Relaxed structures from a DFT study of N2H4 adsorbed on TiN(111), with a full layer of O in the places of the next N, and H on one O in three

They can include metastable forms and reference structures, such as a clean host or a free molecule. Learned potentials proposed many of the starting structures, and made any amorphous part.

A slab (H8N38O24Ti48), relaxed in vdW-DF2 with the first 48 atoms held:
118
Lattice="10.6041 0 0 -5.3021 9.1834 0 0 0 27.6696" pbc="T T F"
O 1.768 0 5.124
O 7.069 0 5.124
O -0.883 1.531 5.124
O 4.418 1.531 5.124
O 1.768 3.061 5.124
O 7.069 3.061 5.124
O -0.883 4.592 5.124
O 4.418 4.592 5.124
O -3.535 6.122 5.124
O 1.768 6.122 5.124
O -0.883 7.653 5.124
O 4.418 7.653 5.124
Ti 3.534 0 6.098
Ti 8.837 0 6.098
Ti 0.883 1.531 6.098
Ti 6.186 1.531 6.098
Ti -1.768 3.061 6.098
Ti 3.534 3.061 6.098
Ti 0.883 4.592 6.098
Ti 6.186 4.592 6.098
Ti -1.768 6.122 6.098
Ti 3.534 6.122 6.098
Ti -4.418 7.653 6.098
Ti 0.883 7.653 6.098
N 0 0 7.348
N 5.302 0 7.348
N 2.651 1.531 7.348
N 7.953 1.531 7.348
N 0 3.061 7.348
N 5.302 3.061 7.348
N -2.651 4.592 7.348
N 2.651 4.592 7.348
N 0 6.122 7.348
N 5.302 6.122 7.348
N -2.651 7.653 7.348
N 2.651 7.653 7.348
Ti 1.768 0 8.597
Ti 7.069 0 8.597
Ti -0.883 1.531 8.597
Ti 4.418 1.531 8.597
Ti 1.768 3.061 8.597
Ti 7.069 3.061 8.597
Ti -0.883 4.592 8.597
Ti 4.418 4.592 8.597
Ti -3.535 6.122 8.597
Ti 1.768 6.122 8.597
Ti -0.883 7.653 8.597
Ti 4.418 7.653 8.597
N 6.184 4.588 9.849
N 0.882 1.536 9.854
N 6.184 1.535 9.851
N -1.763 3.062 9.852
N 3.539 3.062 9.851
N 0.882 4.587 9.852
N -1.768 6.128 9.851
N 3.533 6.127 9.852
N -4.413 7.655 9.851
N 0.889 7.653 9.853
N -1.769 9.18 9.852
N 3.532 9.18 9.852
Ti 5.306 -0.001 11.097
Ti 2.649 1.533 11.098
Ti 7.953 1.53 11.1
Ti -0.003 3.063 11.131
Ti 5.303 3.063 11.13
Ti -2.648 4.594 11.095
Ti 2.652 4.59 11.099
Ti -0.002 6.122 11.099
Ti 5.304 6.125 11.094
Ti -2.649 7.657 11.133
Ti 2.654 7.652 11.132
Ti 5.302 9.182 11.1
N -0.88 1.537 12.366
N 4.421 1.538 12.364
N 1.761 3.061 12.37
N 7.063 3.058 12.357
N -0.878 4.582 12.367
N 4.418 4.583 12.359
N -3.529 6.132 12.362
N 1.77 6.13 12.365
N -0.895 7.652 12.367
N 4.407 7.654 12.367
N -3.53 9.173 12.366
N 1.771 9.176 12.369
Ti 3.582 0.081 13.581
Ti 8.878 0.087 13.589
Ti 0.931 1.449 13.577
Ti 6.219 1.464 13.591
Ti 3.458 3.06 13.607
Ti 8.742 3.065 13.578
Ti 0.935 4.673 13.584
Ti 6.221 4.652 13.555
Ti -1.725 6.035 13.583
Ti 3.583 6.043 13.576
Ti 0.788 7.655 13.58
Ti 6.09 7.651 13.58
O 2.647 1.526 14.608
O 7.948 1.536 14.617
O 2.651 4.591 14.609
O 7.944 4.587 14.621
O -0.003 6.119 14.608
O 5.303 6.114 14.617
O -0.002 9.18 14.608
O 5.299 9.18 14.609
O 0.001 3.058 14.722
O 5.3 3.061 14.689
O 2.648 7.649 14.723
O -2.653 7.651 14.724
H 0.024 3.05 15.692
H 5.461 3.174 15.687
H 2.64 7.634 15.693
H -2.64 7.672 15.693
H 5.485 5.503 16.692
H 7.162 3.688 16.889
N 6.178 3.679 17.171
N 5.712 5.019 17.562
H 6.074 3.072 17.979
H 6.479 5.532 17.996

A slab (H8N38O24Ti48), relaxed in rev-vdW-DF2 with the first 48 atoms held:
118
Lattice="10.362 0 0 -5.181 8.9737 0 0 0 27.0378" pbc="T T F"
O 1.727 0 5.007
O 6.908 0 5.007
O -0.863 1.496 5.007
O 4.317 1.496 5.007
O 1.727 2.991 5.007
O 6.908 2.991 5.007
O -0.863 4.487 5.007
O 4.317 4.487 5.007
O -3.454 5.982 5.007
O 1.727 5.982 5.007
O -0.863 7.479 5.007
O 4.317 7.479 5.007
Ti 3.454 0 5.958
Ti 8.635 0 5.958
Ti 0.863 1.496 5.958
Ti 6.045 1.496 5.958
Ti -1.727 2.991 5.958
Ti 3.454 2.991 5.958
Ti 0.863 4.487 5.958
Ti 6.045 4.487 5.958
Ti -1.727 5.982 5.958
Ti 3.454 5.982 5.958
Ti -4.317 7.479 5.958
Ti 0.863 7.479 5.958
N 0 0 7.18
N 5.181 0 7.18
N 2.591 1.496 7.18
N 7.772 1.496 7.18
N 0 2.991 7.18
N 5.181 2.991 7.18
N -2.591 4.487 7.18
N 2.591 4.487 7.18
N 0 5.982 7.18
N 5.181 5.982 7.18
N -2.591 7.479 7.18
N 2.591 7.479 7.18
Ti 1.727 0 8.401
Ti 6.908 0 8.401
Ti -0.863 1.496 8.401
Ti 4.317 1.496 8.401
Ti 1.727 2.991 8.401
Ti 6.908 2.991 8.401
Ti -0.863 4.487 8.401
Ti 4.317 4.487 8.401
Ti -3.454 5.982 8.401
Ti 1.727 5.982 8.401
Ti -0.863 7.479 8.401
Ti 4.317 7.479 8.401
N 0.863 1.497 9.629
N 6.043 1.502 9.63
N -1.721 2.992 9.631
N 3.458 2.992 9.632
N 0.863 4.481 9.629
N 6.044 4.487 9.627
N -1.726 5.984 9.626
N 3.45 5.987 9.629
N -4.316 7.478 9.627
N 0.866 7.479 9.63
N -1.727 8.973 9.624
N 3.45 8.972 9.628
Ti 0.001 5.975 10.849
Ti 5.17 5.981 10.848
Ti 5.183 0.006 10.851
Ti 2.592 1.497 10.856
Ti 7.771 1.498 10.862
Ti 0.007 2.986 10.87
Ti 5.188 3.005 10.873
Ti 2.593 4.488 10.862
Ti 7.773 4.482 10.852
Ti -2.588 7.48 10.866
Ti 2.589 7.481 10.874
Ti 5.175 8.972 10.852
N 1.74 0.002 12.068
N -0.859 1.509 12.088
N 4.316 1.493 12.091
N 1.712 2.994 12.087
N 6.894 2.989 12.086
N -0.863 4.486 12.091
N 4.322 4.474 12.087
N -3.446 5.981 12.064
N 1.735 5.992 12.085
N -0.872 7.481 12.075
N 4.308 7.478 12.085
N 1.737 8.963 12.085
Ti 6.031 7.493 13.224
Ti 3.46 0.009 13.327
Ti 8.679 0.072 13.272
Ti 0.903 1.427 13.264
Ti 6.081 1.421 13.265
Ti 3.371 2.983 13.265
Ti 8.548 3.007 13.271
Ti 6.086 4.55 13.256
Ti 0.905 4.564 13.274
Ti 3.5 5.916 13.265
Ti -1.709 5.972 13.301
Ti 0.786 7.48 13.261
O 2.587 1.486 14.311
O 7.771 1.495 14.302
O -2.6 4.505 14.321
O 2.59 4.484 14.303
O -0.003 5.979 14.303
O 5.189 5.986 14.348
O -2.588 7.471 14.319
O -0.003 8.972 14.302
O 5.184 8.96 14.326
O -0.002 2.993 14.409
O 5.179 2.985 14.408
O 2.59 7.477 14.411
H 5.165 2.937 15.379
H -0.001 3.01 15.38
H 2.55 7.474 15.383
H 5.822 6.305 15.822
H -3.052 7.029 15.787
H -4.868 8.463 16.14
N -3.849 6.802 16.477
N -4.492 7.999 16.994
H -3.567 6.188 17.246
H -3.729 8.611 17.309

A slab (H8N38O24Ti48), relaxed in vdW-DF2 with the first 48 atoms held:
118
Lattice="10.6041 0 0 -5.3021 9.1834 0 0 0 27.6696" pbc="T T F"
O 1.768 0 5.124
O 7.069 0 5.124
O -0.883 1.531 5.124
O 4.418 1.531 5.124
O 1.768 3.061 5.124
O 7.069 3.061 5.124
O -0.883 4.592 5.124
O 4.418 4.592 5.124
O -3.535 6.122 5.124
O 1.768 6.122 5.124
O -0.883 7.653 5.124
O 4.418 7.653 5.124
Ti 3.534 0 6.098
Ti 8.837 0 6.098
Ti 0.883 1.531 6.098
Ti 6.186 1.531 6.098
Ti -1.768 3.061 6.098
Ti 3.534 3.061 6.098
Ti 0.883 4.592 6.098
Ti 6.186 4.592 6.098
Ti -1.768 6.122 6.098
Ti 3.534 6.122 6.098
Ti -4.418 7.653 6.098
Ti 0.883 7.653 6.098
N 0 0 7.348
N 5.302 0 7.348
N 2.651 1.531 7.348
N 7.953 1.531 7.348
N 0 3.061 7.348
N 5.302 3.061 7.348
N -2.651 4.592 7.348
N 2.651 4.592 7.348
N 0 6.122 7.348
N 5.302 6.122 7.348
N -2.651 7.653 7.348
N 2.651 7.653 7.348
Ti 1.768 0 8.597
Ti 7.069 0 8.597
Ti -0.883 1.531 8.597
Ti 4.418 1.531 8.597
Ti 1.768 3.061 8.597
Ti 7.069 3.061 8.597
Ti -0.883 4.592 8.597
Ti 4.418 4.592 8.597
Ti -3.535 6.122 8.597
Ti 1.768 6.122 8.597
Ti -0.883 7.653 8.597
Ti 4.418 7.653 8.597
N 6.185 4.592 9.849
N -1.767 6.125 9.848
N -4.416 7.653 9.849
N -1.767 9.181 9.847
N 0.884 1.532 9.852
N 6.184 1.538 9.854
N -1.761 3.062 9.855
N 3.54 3.061 9.856
N 0.882 4.585 9.853
N 3.53 6.128 9.852
N 0.885 7.654 9.855
N 3.529 9.181 9.851
Ti 5.301 0.01 11.097
Ti 2.654 1.529 11.104
Ti 7.953 1.532 11.11
Ti 0.011 3.051 11.129
Ti 5.314 3.083 11.13
Ti -2.648 4.588 11.098
Ti 2.654 4.593 11.109
Ti -0.002 6.111 11.093
Ti 5.288 6.121 11.089
Ti -2.646 7.655 11.126
Ti 2.647 7.656 11.135
Ti 5.294 9.179 11.094
N 1.78 0.005 12.347
N -3.529 6.118 12.342
N -0.88 1.542 12.37
N 4.416 1.526 12.372
N 1.753 3.064 12.37
N 7.056 3.059 12.369
N -0.884 4.592 12.373
N 4.422 4.58 12.369
N 1.775 6.13 12.367
N -0.889 7.655 12.355
N 4.408 7.652 12.366
N 1.777 9.174 12.368
Ti 6.167 7.669 13.522
Ti 8.892 0.087 13.589
Ti 6.226 1.442 13.577
Ti 0.927 1.451 13.573
Ti 3.439 3.047 13.575
Ti 8.736 3.085 13.582
Ti 0.933 4.683 13.587
Ti 6.231 4.666 13.564
Ti 3.595 6.044 13.58
Ti -1.744 6.112 13.623
Ti 0.796 7.655 13.565
Ti 3.539 0.004 13.659
O 5.295 -0.001 14.614
O 2.65 1.516 14.624
O 7.952 1.531 14.611
O -2.66 4.616 14.634
O 2.651 4.588 14.612
O -0.005 6.118 14.614
O -2.646 7.645 14.628
O 5.306 9.168 14.639
O -0.001 3.063 14.723
O 5.301 3.055 14.722
O 5.311 6.127 14.659
O 2.65 7.652 14.725
H 5.29 3.017 15.69
H -0.001 3.075 15.692
H 2.604 7.649 15.693
H 5.971 6.466 16.224
H -3.142 7.177 16.165
H -4.953 8.648 16.513
N -3.933 6.964 16.84
N -4.57 8.198 17.361
H -3.649 6.371 17.618
H -3.792 8.796 17.648
